Relaxed surfaces of CBi2Sr6 (Fm-3m)

Miller indices refer to the conventional cell with roughly a = 10.8 Å. A slab's termination, or an adsorbate's site, needn't be the most stable one. Unless it was free, the lattice is the bulk crystal's, which may come from another functional.

A (111) slab (4 Bi, 2 C and 12 Sr atoms), relaxed in r2SCAN:
18
Lattice="7.656 0 0 -3.828 6.6303 0 0 0 24.7767" pbc="T T F"
Sr 0 2.186 7.756
Sr -1.935 5.537 7.756
Sr 1.935 5.537 7.756
Bi 3.828 2.21 8.007
C 0 0 9.124
Sr 1.858 1.073 10.748
Sr 5.798 1.073 10.748
Sr 3.828 4.484 10.748
Bi 0 4.42 10.849
Bi 0 0 13.928
Sr -1.858 3.347 14.029
Sr 1.858 3.347 14.029
Sr 0 6.566 14.029
C 0 4.42 15.652
Bi 3.828 2.21 16.769
Sr 0 2.234 17.021
Sr -1.893 5.513 17.021
Sr 1.893 5.513 17.021

A (110) slab (6 Bi, 3 C and 18 Sr atoms), relaxed in r2SCAN:
27
Lattice="7.656 0 0 0 10.8273 0 0 0 26.7518" pbc="T T F"
Sr 1.984 0 7.884
Sr 5.672 0 7.884
C 0 0 9.44
Sr 0 2.674 9.617
Sr 0 8.154 9.617
Bi 3.828 2.482 9.796
Bi 3.828 8.345 9.796
Sr 1.853 0 11.447
Sr 5.803 0 11.447
Sr 2.057 5.414 11.459
Sr 5.599 5.414 11.459
Bi 0 2.69 13.376
Sr 3.828 2.785 13.376
C 3.828 5.414 13.376
Sr 3.828 8.042 13.376
Bi 0 8.138 13.376
Sr 1.853 0 15.304
Sr 5.803 0 15.304
Sr 2.057 5.414 15.292
Sr 5.599 5.414 15.292
Bi 3.828 2.482 16.956
Bi 3.828 8.345 16.956
Sr 0 2.674 17.135
Sr 0 8.154 17.135
C 0 0 17.312
Sr 1.984 0 18.868
Sr 5.672 0 18.868

A (331) slab (10 Bi, 5 C and 30 Sr atoms), relaxed in r2SCAN:
45
Lattice="7.656 0 0 3.828 16.6859 0 0 0 28.933" pbc="T T F"
Sr 1.973 1.346 7.901
Sr 5.683 1.346 7.901
Sr 7.656 4.3 8.968
Bi 3.828 4.278 9.187
C 7.656 1.732 9.439
Sr 1.926 7.457 10.186
Sr 5.73 7.457 10.186
Sr 3.828 15.865 10.224
Bi 7.656 16.107 10.353
Sr 1.856 2.205 11.401
Sr 5.8 2.205 11.401
Sr 3.828 10.568 11.398
Bi 7.656 10.38 11.599
C 3.828 7.975 11.822
Bi 7.656 5.268 12.621
Sr 3.828 5.382 12.582
Sr 5.887 13.62 12.599
Sr 9.425 13.62 12.599
Sr 1.967 8.365 13.72
Sr 5.689 8.365 13.72
Bi 7.656 0.035 13.877
Sr 7.656 16.621 13.898
C 7.656 14.051 14.466
Sr 7.656 11.482 15.035
Bi 3.828 11.382 15.056
Sr 1.861 3.051 15.213
Sr 5.795 3.051 15.213
Bi 3.828 6.149 16.312
Sr 5.887 14.482 16.334
Sr 9.425 14.482 16.334
Sr 7.656 6.035 16.351
C 7.656 3.441 17.111
Bi 3.828 1.036 17.334
Sr 7.656 0.848 17.535
Sr 5.684 9.212 17.532
Sr 9.628 9.212 17.532
Bi 7.656 11.995 18.58
Sr 1.902 3.959 18.747
Sr 5.754 3.959 18.747
Sr 3.828 12.237 18.709
C 3.828 9.684 19.494
Bi 7.656 7.139 19.746
Sr 3.828 7.117 19.965
Sr 5.801 10.071 21.032
Sr 9.511 10.071 21.032

A (100) slab (6 Bi, 3 C and 18 Sr atoms), relaxed in r2SCAN with the first 9 atoms held:
27
Lattice="7.656 0 0 0 7.656 0 0 0 29.0276" pbc="T T F"
Sr 1.98 1.98 13.114
Sr 5.676 1.98 13.114
C 3.828 3.828 13.114
Sr 1.98 5.676 13.114
Sr 5.676 5.676 13.114
Sr 3.828 3.828 15.727
Bi 3.828 0 15.82
Bi 0 3.828 15.82
Sr 0 0 15.914
Sr 1.793 1.793 7.599
Sr 5.863 1.793 7.599
Sr 1.793 5.863 7.599
Sr 5.863 5.863 7.599
C 0 0 7.857
Sr 0 0 10.341
Bi 3.828 0 10.425
Bi 0 3.828 10.425
Sr 3.828 3.828 10.51
C 0 0 18.535
Sr 1.833 1.833 18.603
Sr 5.823 1.833 18.603
Sr 1.833 5.823 18.603
Sr 5.823 5.823 18.603
Bi 3.828 0 20.914
Bi 0 3.828 20.914
Sr 0 0 21.259
Sr 3.828 3.828 21.532
